Relaxed structures from a DFT study of these cases, among others:
- an antiparallel bilayer of H-WTe2 on H-MoTe2 in AbA BaB stacking; sites lettered from the bottom, anions in capitals, strained to a common lattice
- an antiparallel bilayer of H-WTe2 on H-MoTe2 in AbA CbC stacking; sites lettered from the bottom, anions in capitals, strained to a common lattice
- an antiparallel bilayer of H-WTe2 on H-MoTe2 midway between AbA BaB and AbA CbC stacking; sites lettered from the bottom, anions in capitals, strained to a common lattice
- an antiparallel bilayer of H-WTe2 on H-MoTe2 in AbA AcA stacking; sites lettered from the bottom, anions in capitals, strained to a common lattice
- an antiparallel bilayer of H-WTe2 on H-MoTe2 sliding from AbA BaB to AbA CbC stacking; sites lettered from the bottom, anions in capitals, strained to a common lattice
- an antiparallel bilayer of H-WTe2 on H-MoTe2 with its upper layer shifted 1/6 of the cell's long diagonal from AbA AcA stacking; sites lettered from the bottom, anions in capitals, strained to a common lattice
- an antiparallel bilayer of H-WTe2 on H-MoTe2 with its upper layer shifted 5/12 of the cell's long diagonal from AbA AcA stacking; sites lettered from the bottom, anions in capitals, strained to a common lattice
- an antiparallel bilayer of H-WTe2 on H-MoTe2 with its upper layer shifted 7/12 of the cell's long diagonal from AbA AcA stacking; sites lettered from the bottom, anions in capitals, strained to a common lattice

They can include metastable forms, forms that only their symmetry keeps from distorting, and reference structures, such as a clean host or a free molecule. Many lattices were held, and may come from another functional.

A free-standing sheet (1 Mo, 4 Te and 1 W atoms), relaxed in r2SCAN+rVV10:
6
Lattice="3.0644 -1.7692 0 3.0644 1.7692 0 0 0 25" pbc="T T F"
Te 0 0 6.784
Mo 2.043 0 8.58
Te 0 0 10.379
Te 0 0 14.614
W 4.086 0 16.416
Te 0 0 18.217

A free-standing sheet (1 Mo, 4 Te and 1 W atoms), relaxed in r2SCAN+rVV10 with the layers' lateral shift held:
6
Lattice="3.0644 -1.7692 0 3.0644 1.7692 0 0 0 25" pbc="T T F"
Te 0.004 0 6.926
Mo 2.043 0 8.723
Te 6.125 0 10.522
Te 1.025 0 14.472
W 5.107 0 16.274
Te 1.018 0 18.074

A free-standing sheet (1 Mo, 4 Te and 1 W atoms), relaxed in r2SCAN+rVV10:
6
Lattice="3.0644 -1.7692 0 3.0644 1.7692 0 0 0 25" pbc="T T F"
Te 0 0 7.134
Mo 2.043 0 8.931
Te 0 0 10.73
Te 2.043 0 14.263
W 0 0 16.066
Te 2.043 0 17.866

A free-standing sheet (1 Mo, 4 Te and 1 W atoms), relaxed in r2SCAN+rVV10 with the layers' lateral shift held:
6
Lattice="3.0644 -1.7692 0 3.0644 1.7692 0 0 0 25" pbc="T T F"
Te 6.126 0 7.093
Mo 2.043 0 8.889
Te 0.003 0 10.688
Te 2.551 0 14.305
W 0.51 0 16.107
Te 2.556 0 17.908

A free-standing sheet (1 Mo, 4 Te and 1 W atoms), relaxed in r2SCAN+rVV10 with the layers' lateral shift held:
6
Lattice="3.0644 -1.7692 0 3.0644 1.7692 0 0 0 25" pbc="T T F"
Te 6.127 0 7.032
Mo 2.043 0 8.829
Te 0.001 0 10.628
Te 3.063 0 14.366
W 1.021 0 16.168
Te 3.066 0 17.968

A free-standing sheet (1 Mo, 4 Te and 1 W atoms), relaxed in r2SCAN+rVV10 with the layers' lateral shift held:
6
Lattice="3.0644 -1.7692 0 3.0644 1.7692 0 0 0 25" pbc="T T F"
Te 0 0 7.022
Mo 2.043 0 8.819
Te 0 0 10.617
Te 3.576 0 14.376
W 1.532 0 16.178
Te 3.575 0 17.979

A free-standing sheet (1 Mo, 4 Te and 1 W atoms), relaxed in r2SCAN+rVV10:
6
Lattice="3.0644 -1.7692 0 3.0644 1.7692 0 0 0 25" pbc="T T F"
Te 0 0 7.035
Mo 2.043 0 8.833
Te 0 0 10.63
Te 4.086 0 14.363
W 2.043 0 16.164
Te 4.086 0 17.965

A free-standing sheet (1 Mo, 4 Te and 1 W atoms), relaxed in r2SCAN+rVV10 with the layers' lateral shift held:
6
Lattice="3.0644 -1.7692 0 3.0644 1.7692 0 0 0 25" pbc="T T F"
Te 6.126 0 6.898
Mo 2.043 0 8.695
Te 0.003 0 10.494
Te 5.105 0 14.499
W 3.065 0 16.301
Te 5.11 0 18.102

A free-standing sheet (1 Mo, 4 Te and 1 W atoms), relaxed in rev-vdW-DF2:
6
Lattice="3.0543 -1.7634 0 3.0543 1.7634 0 0 0 25" pbc="T T F"
Te 0 0 6.794
Mo 2.036 0 8.608
Te 0 0 10.425
Te 0 0 14.561
W 4.072 0 16.385
Te 0 0 18.206

A free-standing sheet (1 Mo, 4 Te and 1 W atoms), relaxed in rev-vdW-DF2 with the layers' lateral shift held:
6
Lattice="3.0543 -1.7634 0 3.0543 1.7634 0 0 0 25" pbc="T T F"
Te 0.004 0 6.933
Mo 2.036 0 8.747
Te 6.104 0 10.564
Te 1.022 0 14.421
W 5.091 0 16.246
Te 1.014 0 18.067

A free-standing sheet (1 Mo, 4 Te and 1 W atoms), relaxed in rev-vdW-DF2:
6
Lattice="3.0543 -1.7634 0 3.0543 1.7634 0 0 0 25" pbc="T T F"
Te 0 0 7.16
Mo 2.036 0 8.973
Te 0 0 10.791
Te 2.036 0 14.194
W 0 0 16.02
Te 2.036 0 17.841

A free-standing sheet (1 Mo, 4 Te and 1 W atoms), relaxed in rev-vdW-DF2 with the layers' lateral shift held:
6
Lattice="3.0543 -1.7634 0 3.0543 1.7634 0 0 0 25" pbc="T T F"
Te 6.105 0 7.112
Mo 2.037 0 8.926
Te 0.003 0 10.743
Te 2.542 0 14.242
W 0.509 0 16.067
Te 2.548 0 17.888

A free-standing sheet (1 Mo, 4 Te and 1 W atoms), relaxed in rev-vdW-DF2 with the layers' lateral shift held:
6
Lattice="3.0543 -1.7634 0 3.0543 1.7634 0 0 0 25" pbc="T T F"
Te 6.107 0 7.047
Mo 2.037 0 8.861
Te 0.001 0 10.677
Te 3.053 0 14.308
W 1.018 0 16.132
Te 3.056 0 17.954

A free-standing sheet (1 Mo, 4 Te and 1 W atoms), relaxed in rev-vdW-DF2 with the layers' lateral shift held:
6
Lattice="3.0543 -1.7634 0 3.0543 1.7634 0 0 0 25" pbc="T T F"
Te 0 0 7.036
Mo 2.037 0 8.85
Te 0 0 10.666
Te 3.564 0 14.319
W 1.527 0 16.143
Te 3.563 0 17.965

A free-standing sheet (1 Mo, 4 Te and 1 W atoms), relaxed in rev-vdW-DF2:
6
Lattice="3.0543 -1.7634 0 3.0543 1.7634 0 0 0 25" pbc="T T F"
Te 0 0 7.055
Mo 2.036 0 8.869
Te 0 0 10.685
Te 4.072 0 14.3
W 2.036 0 16.124
Te 4.072 0 17.946

A free-standing sheet (1 Mo, 4 Te and 1 W atoms), relaxed in rev-vdW-DF2 with the layers' lateral shift held:
6
Lattice="3.0543 -1.7634 0 3.0543 1.7634 0 0 0 25" pbc="T T F"
Te 6.106 0 6.907
Mo 2.036 0 8.721
Te 0.002 0 10.537
Te 5.088 0 14.448
W 3.054 0 16.272
Te 5.093 0 18.094

A free-standing sheet (1 Mo, 4 Te and 1 W atoms), relaxed in optB86b-vdW:
6
Lattice="3.0507 -1.7613 0 3.0507 1.7613 0 0 0 25" pbc="T T F"
Te 0 0 6.791
Mo 2.034 0 8.606
Te 0 0 10.423
Te 0 0 14.561
W 4.068 0 16.387
Te 0 0 18.209

A free-standing sheet (1 Mo, 4 Te and 1 W atoms), relaxed in optB86b-vdW with the layers' lateral shift held:
6
Lattice="3.0507 -1.7613 0 3.0507 1.7613 0 0 0 25" pbc="T T F"
Te 0.004 0 6.929
Mo 2.034 0 8.743
Te 6.097 0 10.561
Te 1.021 0 14.424
W 5.085 0 16.249
Te 1.013 0 18.072

A free-standing sheet (1 Mo, 4 Te and 1 W atoms), relaxed in optB86b-vdW:
6
Lattice="3.0507 -1.7613 0 3.0507 1.7613 0 0 0 25" pbc="T T F"
Te 0 0 7.156
Mo 2.034 0 8.97
Te 0 0 10.789
Te 2.034 0 14.195
W 0 0 16.022
Te 2.034 0 17.844

A free-standing sheet (1 Mo, 4 Te and 1 W atoms), relaxed in optB86b-vdW with the layers' lateral shift held:
6
Lattice="3.0507 -1.7613 0 3.0507 1.7613 0 0 0 25" pbc="T T F"
Te 6.098 0 7.108
Mo 2.034 0 8.923
Te 0.003 0 10.741
Te 2.54 0 14.244
W 0.508 0 16.07
Te 2.545 0 17.892

A free-standing sheet (1 Mo, 4 Te and 1 W atoms), relaxed in optB86b-vdW with the layers' lateral shift held:
6
Lattice="3.0507 -1.7613 0 3.0507 1.7613 0 0 0 25" pbc="T T F"
Te 6.1 0 7.043
Mo 2.034 0 8.858
Te 0.001 0 10.675
Te 3.049 0 14.31
W 1.016 0 16.135
Te 3.052 0 17.957

A free-standing sheet (1 Mo, 4 Te and 1 W atoms), relaxed in optB86b-vdW with the layers' lateral shift held:
6
Lattice="3.0507 -1.7613 0 3.0507 1.7613 0 0 0 25" pbc="T T F"
Te 0 0 7.03
Mo 2.034 0 8.846
Te 0 0 10.662
Te 3.559 0 14.322
W 1.525 0 16.147
Te 3.559 0 17.97

A free-standing sheet (1 Mo, 4 Te and 1 W atoms), relaxed in optB86b-vdW:
6
Lattice="3.0507 -1.7613 0 3.0507 1.7613 0 0 0 25" pbc="T T F"
Te 0 0 7.049
Mo 2.034 0 8.864
Te 0 0 10.681
Te 4.068 0 14.304
W 2.034 0 16.128
Te 4.068 0 17.951

A free-standing sheet (1 Mo, 4 Te and 1 W atoms), relaxed in optB86b-vdW with the layers' lateral shift held:
6
Lattice="3.0507 -1.7613 0 3.0507 1.7613 0 0 0 25" pbc="T T F"
Te 6.099 0 6.903
Mo 2.034 0 8.718
Te 0.002 0 10.535
Te 5.082 0 14.449
W 3.051 0 16.275
Te 5.087 0 18.097

A free-standing sheet (1 Mo, 4 Te and 1 W atoms), relaxed in LDA:
6
Lattice="3.0048 -1.7348 0 3.0048 1.7348 0 0 0 25" pbc="T T F"
Te 0 0 6.816
Mo 2.003 0 8.614
Te 0 0 10.415
Te 0 0 14.565
W 4.006 0 16.376
Te 0 0 18.184

A free-standing sheet (1 Mo, 4 Te and 1 W atoms), relaxed in LDA with the layers' lateral shift held:
6
Lattice="3.0048 -1.7348 0 3.0048 1.7348 0 0 0 25" pbc="T T F"
Te 0.003 0 6.98
Mo 2.003 0 8.778
Te 6.006 0 10.58
Te 1.005 0 14.4
W 5.008 0 16.212
Te 0.998 0 18.02

A free-standing sheet (1 Mo, 4 Te and 1 W atoms), relaxed in LDA:
6
Lattice="3.0048 -1.7348 0 3.0048 1.7348 0 0 0 25" pbc="T T F"
Te 0 0 7.247
Mo 2.003 0 9.045
Te 0 0 10.848
Te 2.003 0 14.131
W 0 0 15.945
Te 2.003 0 17.753

A free-standing sheet (1 Mo, 4 Te and 1 W atoms), relaxed in LDA with the layers' lateral shift held:
6
Lattice="3.0048 -1.7348 0 3.0048 1.7348 0 0 0 25" pbc="T T F"
Te 6.006 0 7.193
Mo 2.004 0 8.991
Te 0.003 0 10.794
Te 2.501 0 14.186
W 0.5 0 15.999
Te 2.508 0 17.807

A free-standing sheet (1 Mo, 4 Te and 1 W atoms), relaxed in LDA with the layers' lateral shift held:
6
Lattice="3.0048 -1.7348 0 3.0048 1.7348 0 0 0 25" pbc="T T F"
Te 6.007 0 7.111
Mo 2.004 0 8.909
Te 0.002 0 10.711
Te 3.003 0 14.269
W 1.001 0 16.081
Te 3.007 0 17.889

A free-standing sheet (1 Mo, 4 Te and 1 W atoms), relaxed in LDA with the layers' lateral shift held:
6
Lattice="3.0048 -1.7348 0 3.0048 1.7348 0 0 0 25" pbc="T T F"
Te 0 0 7.084
Mo 2.003 0 8.883
Te 0 0 10.683
Te 3.505 0 14.296
W 1.502 0 16.107
Te 3.506 0 17.916

A free-standing sheet (1 Mo, 4 Te and 1 W atoms), relaxed in LDA:
6
Lattice="3.0048 -1.7348 0 3.0048 1.7348 0 0 0 25" pbc="T T F"
Te 0 0 7.101
Mo 2.003 0 8.9
Te 0 0 10.7
Te 4.006 0 14.28
W 2.003 0 16.09
Te 4.006 0 17.899

A free-standing sheet (1 Mo, 4 Te and 1 W atoms), relaxed in LDA with the layers' lateral shift held:
6
Lattice="3.0048 -1.7348 0 3.0048 1.7348 0 0 0 25" pbc="T T F"
Te 6.008 0 6.935
Mo 2.003 0 8.734
Te 0.001 0 10.535
Te 5.007 0 14.445
W 3.005 0 16.256
Te 5.009 0 18.065

A free-standing sheet (1 Mo, 4 Te and 1 W atoms), relaxed in r2SCAN+rVV10 with the layers' lateral shift held:
6
Lattice="3.0644 -1.7692 0 3.0644 1.7692 0 0 0 25" pbc="T T F"
Te 3.063 1.766 6.981
Mo 2.043 0 8.777
Te 3.065 -1.765 10.576
Te 3.064 0.439 14.417
W 1.021 0.442 16.219
Te 3.065 0.446 18.019
